Relaxed structures: Ti2GaAs3

One point defect at a time was put into Ti2GaAs3: Ti vacancy; Ti-on-Ga antisite; Ga interstitial. The perfect cell has 24 atoms. Its lattice was held, and the atoms relaxed.

Ti2GaAs3 (P-6m2), relaxed in PBEsol (GPAW):
{"group": "P-6m2", "cell": {"a": 3.566, "c": 9.754}, "sites": [["As", "1e", "2/3", "1/3", 0], ["As", "2g", 0, 0, 0.3179], ["Ga", "1d", "1/3", "2/3", 0.5], ["Ti", "2h", "1/3", "2/3", 0.1624]]}

A neutral Ti vacancy in Ti2GaAs3 (P-6m2), 24-atom cell, relaxed in PBEsol (GPAW):
{"group": "P3m1", "cell": {"a": 7.132, "c": 9.754}, "sites": [["As", "1b", "1/3", "2/3", 0.3435], ["As", "1b", "1/3", "2/3", 0.683], ["As", "1c", "2/3", "1/3", 0.009], ["As", "3d", 0.1653, 0.3306, 0.0065], ["As", "3d", 0.2915, 0.1457, 0.2995], ["As", "3d", 0.3303, 0.1651, 0.6825], ["Ga", "1a", 0, 0, 0.5022], ["Ga", "3d", 0.529, 0.058, 0.4811], ["Ti", "1a", 0, 0, 0.846], ["Ti", "3d", 0.0047, 0.5024, 0.1756], ["Ti", "3d", 0.0049, 0.5025, 0.8392]]}

A neutral Ti-on-Ga antisite in Ti2GaAs3 (P-6m2), 24-atom cell, relaxed in PBEsol (GPAW):
{"group": "P-6m2", "cell": {"a": 7.132, "c": 9.754}, "sites": [["As", "1e", "2/3", "1/3", 0], ["As", "2h", "1/3", "2/3", 0.3071], ["As", "3j", 0.1668, 0.3336, 0], ["As", "6n", 0.3255, 0.1627, 0.3238], ["Ga", "3k", 0.0229, 0.5114, 0.5], ["Ti", "1b", 0, 0, 0.5], ["Ti", "2g", 0, 0, 0.1635], ["Ti", "6n", 0.5013, 0.0026, 0.1616]]}

A neutral Ga interstitial in Ti2GaAs3 (P-6m2), 24-atom cell, relaxed in PBEsol (GPAW) (doubtful: the cells may differ in a second way, such as a distortion that only some of them made, so their differences needn't come from the stated change):
{"group": "P3m1", "cell": {"a": 7.132, "c": 9.754}, "sites": [["As", "1a", 0, 0, 0.01], ["As", "1c", "2/3", "1/3", 0.3276], ["As", "1c", "2/3", "1/3", 0.7066], ["As", "3d", 0.0006, 0.5003, 0.9922], ["As", "3d", 0.1567, 0.3134, 0.2949], ["As", "3d", 0.1616, 0.3232, 0.6853], ["Ga", "1a", 0, 0, 0.492], ["Ga", "1b", "1/3", "2/3", 0.4145], ["Ga", "3d", 0.5152, 0.0303, 0.5326], ["Ti", "1b", "1/3", "2/3", 0.1434], ["Ti", "1b", "1/3", "2/3", 0.8367], ["Ti", "3d", 0.3155, 0.1577, 0.8465], ["Ti", "3d", 0.3554, 0.1777, 0.1523]]}
